Relaxed structures: P42/mnm CrO2(110) on Fm-3m VH2(110)

2 cells of CrO2(110) on 3 of VH2(110), with [001] along [1-10]; the film is strained by +1.5% and +0.7% in the plane and −1.2% along its normal. The learned potential PET-MAD placed the film on the substrate, for up to three pairs of terminations. DFT then relaxed up to 6 Å on each side of the interface, with the rest of the substrate held and the rest of the film rigid, and the same atoms of each slab alone.

The interface (16 Cr, 42 H, 32 O and 21 V atoms), relaxed in r2SCAN+rVV10:
111
Lattice="2.9569 0 0 0 12.5453 0 0 0 35.84" pbc="T T F"
H 1.487 1.002 6.864
H 1.49 3.163 6.861
H 1.487 5.184 6.864
H 1.49 7.345 6.861
H 1.487 9.365 6.864
H 1.49 11.527 6.861
V 0.011 4.173 7.287
V 0.011 8.354 7.287
V 0.011 12.536 7.287
V 1.476 2.089 8.354
V 1.476 6.271 8.354
V 1.476 10.453 8.354
H 2.956 1.143 8.501
H 2.955 3.031 8.507
H 2.956 5.325 8.501
H 2.955 7.213 8.507
H 2.956 9.507 8.501
H 2.955 11.395 8.507
V 2.956 0 9.895
H 1.478 1.062 9.884
H 1.478 3.116 9.884
V 2.956 4.182 9.895
H 1.478 5.243 9.884
H 1.478 7.298 9.884
V 2.956 8.364 9.895
H 1.478 9.425 9.884
H 1.478 11.48 9.884
H 0 1.045 11.348
V 1.478 2.091 11.348
H 0 3.136 11.348
H 0 5.227 11.348
V 1.478 6.273 11.348
H 0 7.318 11.348
H 0 9.409 11.348
V 1.478 10.454 11.348
H 0 11.5 11.348
V 2.956 0.023 12.9
V 2.956 4.155 12.9
H 1.478 5.236 12.884
H 1.482 7.307 12.88
V 0.004 8.363 12.893
H 1.482 9.421 12.882
H 1.478 11.485 12.891
H 1.477 1.097 12.957
H 1.477 3.083 12.957
H 0.001 5.228 14.393
V 1.482 6.279 14.439
H 0.005 7.318 14.374
H 0.005 9.397 14.385
V 1.482 10.44 14.45
H 0.001 11.492 14.396
H 2.952 1.034 14.493
H 2.952 3.148 14.497
V 1.474 2.091 14.626
H 1.47 5.353 15.897
V 0.023 8.353 15.936
H 1.47 11.373 15.906
V 2.948 4.339 16.034
H 1.499 7.229 15.982
H 1.499 9.483 16
V 2.947 12.395 16.031
H 1.47 1.016 16.113
H 1.471 3.169 16.115
O 2.939 5.054 17.677
O 2.938 11.719 17.688
O 1.451 7.192 18.753
O 1.452 9.604 18.792
O 1.456 0.936 18.976
O 1.459 3.309 18.98
Cr 1.458 5.241 18.996
Cr 1.457 11.551 19.007
Cr 2.929 8.4 19.141
Cr 2.936 2.122 19.21
O 2.936 5.31 20.197
O 2.935 11.49 20.205
O 2.933 8.387 20.905
O 2.935 2.119 20.956
O 1.456 0.214 22.117
O 1.456 4.026 22.11
Cr 2.934 5.261 22.112
O 1.456 6.492 22.122
O 1.456 10.291 22.123
Cr 2.934 11.524 22.116
Cr 1.456 2.119 22.189
Cr 1.455 8.392 22.169
O 2.934 2.119 23.359
O 2.934 8.392 23.359
O 2.934 5.255 24.007
O 2.934 11.528 24.007
O 1.456 0.881 25.223
Cr 2.934 2.119 25.223
O 1.456 3.357 25.223
Cr 1.456 5.255 25.223
O 1.456 7.154 25.223
Cr 2.934 8.392 25.223
O 1.456 9.63 25.223
Cr 1.456 11.528 25.223
O 2.934 5.255 26.438
O 2.934 11.528 26.438
O 2.934 2.119 27.087
O 2.934 8.392 27.087
O 1.456 0.221 28.302
Cr 1.456 2.119 28.302
O 1.456 4.017 28.302
Cr 2.934 5.255 28.302
O 1.456 6.494 28.302
Cr 1.456 8.392 28.302
O 1.456 10.29 28.302
Cr 2.934 11.528 28.302
O 2.934 2.119 29.518
O 2.934 8.392 29.518

The strained slab of P42/mnm CrO2(110) alone (16 Cr and 32 O atoms), relaxed in r2SCAN+rVV10:
48
Lattice="2.9569 0 0 0 12.5453 0 0 0 25.6" pbc="T T F"
O 2.94 5.247 6.997
O 2.94 11.519 6.997
Cr 1.452 5.246 8.01
Cr 1.452 11.519 8.01
O 1.466 0.917 8.05
O 1.466 3.303 8.051
O 1.466 7.19 8.05
O 1.466 9.576 8.051
Cr 2.947 2.11 8.29
Cr 2.947 8.383 8.29
O 2.946 5.246 9.357
O 2.946 11.519 9.357
O 2.946 2.11 10.047
O 2.946 8.383 10.047
O 1.469 0.21 11.239
O 1.469 4.01 11.238
Cr 2.952 5.246 11.206
O 1.469 6.483 11.239
O 1.469 10.283 11.238
Cr 2.952 11.519 11.206
Cr 1.466 2.11 11.297
Cr 1.466 8.383 11.297
O 2.946 2.11 12.476
O 2.946 8.383 12.476
O 2.946 5.247 13.124
O 2.946 11.519 13.124
O 1.468 0.872 14.34
Cr 2.946 2.11 14.34
O 1.468 3.348 14.34
Cr 1.468 5.247 14.34
O 1.468 7.145 14.34
Cr 2.946 8.383 14.34
O 1.468 9.621 14.34
Cr 1.468 11.519 14.34
O 2.946 5.247 15.555
O 2.946 11.519 15.555
O 2.946 2.11 16.203
O 2.946 8.383 16.203
O 1.468 0.212 17.419
Cr 1.468 2.11 17.419
O 1.468 4.008 17.419
Cr 2.946 5.247 17.419
O 1.468 6.485 17.419
Cr 1.468 8.383 17.419
O 1.468 10.281 17.419
Cr 2.946 11.519 17.419
O 2.946 2.11 18.634
O 2.946 8.383 18.634
